Relaxed point defects in BeAl2ZnTe2As2 (P-421m)

Each is one defect in a periodic cell, named by the atoms that it adds and removes. Nearby atoms may have rearranged, and its site needn't be the most stable one. Unless it was free, the lattice is the bulk crystal's, which may come from another functional.

Zn in place of one Al atom (Al15As16Be8Te16Zn9, charge -1), relaxed in r2SCAN:
64
Lattice="11.5482 0 0 0 11.5482 0 0 0 11.6094" pbc="T T T"
Te 4.344 1.433 1.385
Te 10.11 1.433 1.383
Te 1.445 4.322 1.384
Te 7.214 4.319 1.386
Te 4.342 7.211 1.379
Te 10.11 7.214 1.383
Te 1.446 10.089 1.386
Te 7.216 10.092 1.378
Al 2.874 0.01 3.085
Al 8.651 0.004 3.082
Zn 5.76 2.893 3.124
Zn 11.536 2.893 3.133
Al 2.879 5.78 3.083
Al 8.656 5.775 3.082
Zn 5.762 8.668 3.131
Zn 11.533 8.667 3.123
As 1.446 1.44 4.414
As 7.213 1.437 4.402
As 4.317 4.347 4.408
As 10.087 4.349 4.415
As 1.446 7.221 4.402
As 7.222 7.212 4.404
As 4.31 10.123 4.411
As 10.085 10.115 4.408
Al 5.766 0.005 5.807
Al 11.521 0.014 5.814
Al 2.868 2.914 5.818
Al 8.671 2.862 5.809
Al 0.025 5.761 5.814
Al 5.778 5.77 5.803
Al 2.88 8.667 5.805
Al 8.662 8.655 5.805
As 4.326 1.454 7.2
As 10.106 1.452 7.191
As 1.429 4.323 7.202
As 7.21 4.317 7.195
As 4.346 7.236 7.192
As 10.109 7.216 7.199
As 1.427 10.102 7.198
As 7.199 10.092 7.195
Zn 2.878 5.774 8.448
Zn 2.838 0.04 8.51
Zn 8.655 0.021 8.451
Al 5.766 2.89 8.519
Zn 11.53 2.891 8.503
Zn 8.677 5.745 8.51
Al 5.767 8.668 8.526
Al 11.539 8.663 8.519
Te 7.219 1.448 10.226
Te 1.434 1.454 10.244
Te 4.32 4.332 10.223
Te 10.102 4.33 10.234
Te 1.444 7.213 10.222
Te 7.217 7.218 10.221
Te 4.318 10.112 10.218
Te 10.098 10.114 10.22
Be 0.03 0.001 11.598
Be 2.883 2.856 11.602
Be 8.68 2.904 11.599
Be 5.78 5.762 11.6
Be 11.53 5.755 11.596
Be 2.891 8.652 11.603
Be 8.67 8.656 11.601
Be 5.779 11.542 11.599

Zn in place of one Al atom (Al15As16Be8Te16Zn9, charge +1), relaxed in r2SCAN:
64
Lattice="11.5482 0 0 0 11.5482 0 0 0 11.6094" pbc="T T T"
Be 2.92 2.847 0.067
Be 8.645 2.922 0.062
Be 11.512 5.788 0.061
Be 0.045 11.518 0.069
Te 4.413 1.433 1.403
Te 10.103 1.43 1.38
Te 1.454 4.332 1.382
Te 7.14 4.332 1.398
Te 4.322 7.199 1.382
Te 10.11 7.298 1.395
Te 1.451 10.017 1.406
Te 7.231 10.108 1.387
Al 8.598 5.842 3
Al 2.943 11.49 3.007
Al 8.668 0.016 3.097
Zn 11.544 2.887 3.091
Al 2.87 5.766 3.099
Zn 5.763 8.659 3.106
Zn 5.769 2.891 3.208
Zn 11.542 8.663 3.213
As 1.501 1.384 4.257
As 10.039 4.393 4.253
As 7.207 7.227 4.406
As 4.334 10.102 4.41
As 7.268 1.449 4.46
As 4.273 4.332 4.463
As 1.439 7.165 4.465
As 10.101 10.161 4.46
Al 0.111 0.039 5.749
Al 2.844 2.773 5.75
Al 5.771 0.014 5.794
Al 8.713 2.99 5.752
Al 11.441 5.718 5.752
Al 5.786 5.753 5.794
Al 2.873 8.669 5.795
Al 8.68 8.652 5.792
As 10.533 1.86 7.033
As 1.002 3.878 7.029
As 4.325 1.434 7.195
As 7.235 4.342 7.196
As 4.343 7.227 7.167
As 10.1 7.209 7.19
As 1.456 10.115 7.2
As 7.223 10.107 7.171
Zn 2.88 0.014 8.52
Al 5.775 2.892 8.464
Zn 8.655 5.794 8.517
Al 11.543 8.668 8.467
Al 5.774 8.675 8.55
Zn 8.563 11.472 8.636
Zn 3.004 5.909 8.661
Zn 0.003 2.892 9.026
Te 7.226 1.502 10.221
Te 4.318 4.28 10.209
Te 1.384 7.209 10.221
Te 7.209 7.233 10.239
Te 4.331 10.106 10.237
Te 10.156 10.133 10.21
Te 10.013 4.42 10.349
Te 1.529 1.361 10.363
Be 5.749 5.775 11.595
Be 2.893 8.63 11.6
Be 8.665 8.694 11.595
Be 5.808 11.541 11.601
